Computed properties of Mn3Pd2 (P4/mmm)

Mn3Pd2 was built from Mn3Ni2 (P4/mmm; itself a constructed crystal) by replacing Ni by Pd.

The geometry is from PBEsol (our DFT code, 420 eV cutoff) under symmetry constraints. Values from the machine-learned potential PET-OMat-S and r2SCAN (our DFT code) follow a separate relaxation.

Computing times, on virtual CPUs of a shared AMD EPYC server
Method | k-points | One run
PBEsol (our DFT code) | 11×11×2 | 78 s on 1 CPU
r2SCAN (our DFT code) | 11×11×2 | 72 s on 1 CPU
PET-OMat-S | n/a | under 1 s on 1 CPU
PBEsol+DMFT (w2dynamics) | 12×12×2 | not given
One run is the wall time to compute the 10-atom cell from scratch, at fixed geometry with those k-points, plus any analysis of its bands, orbitals and charges, which differs between methods. DMFT's k-points and times are for primitive cells, which can have fewer atoms, and one run covers its bands and all the iterations of its loop.

The formation energy's elemental references include antiferromagnetic fcc Mn. The density of states is a broadened average over interpolated bands, and can be 20% or more from the value at the Fermi level itself. Bulk Mn3Pd2 was computed with parallel spins. At its relaxed geometry under PBEsol, the lower of two antiparallel starts ends about 45 meV per magnetic atom lower, so the moment, gap and stability given are not the ground state's. A review of the runs doubts the bulk modulus from r2SCAN (our DFT code), as this method may have relaxed the cell to another structure than the given one.

Tetragonal, P4/mmm (No. 123), with a = 2.846 Å, c = 16.825 Å
Mn 1a (0, 0, 0), 1d (1/2, 1/2, 1/2), 2g (0, 0, 0.2083), 2g (0, 0, 0.4151)
Pd 2h (1/2, 1/2, 0.1039), 2h (1/2, 1/2, 0.3128)

At 0 K, PBEsol finds no imaginary vibration at the zone centre.

Property | Method and value
Formation energy (eV/atom) | PET-OMat-S gives −0.131
Spin moment per atom (μB) | r2SCAN gives 2.59
Volume per atom (Å³) | PET-OMat-S gives 14.71
Bulk modulus (GPa) | PET-OMat-S gives 125
Density of states at E_F (states/eV per atom) | r2SCAN gives 0.47

OFR2 in the program VASP has no result, as it failed a test of convergence. The hybrid HSE06 in our DFT code has no result, as its electronic state failed the program's own checks. Dynamical mean-field theory (PBEsol+DMFT in w2dynamics; U = 6 eV and J = 0.76 eV on Mn d; U = 5.1 eV and J = 0.7 eV on Pd d) describes the paramagnet at 600 K. Such results depend on U and J. The paramagnet is a bad metal, in which d electrons of Mn scatter too strongly to form quasiparticles, so it has no mass enhancement. It has unscreened d moments of up to 3.9 μB.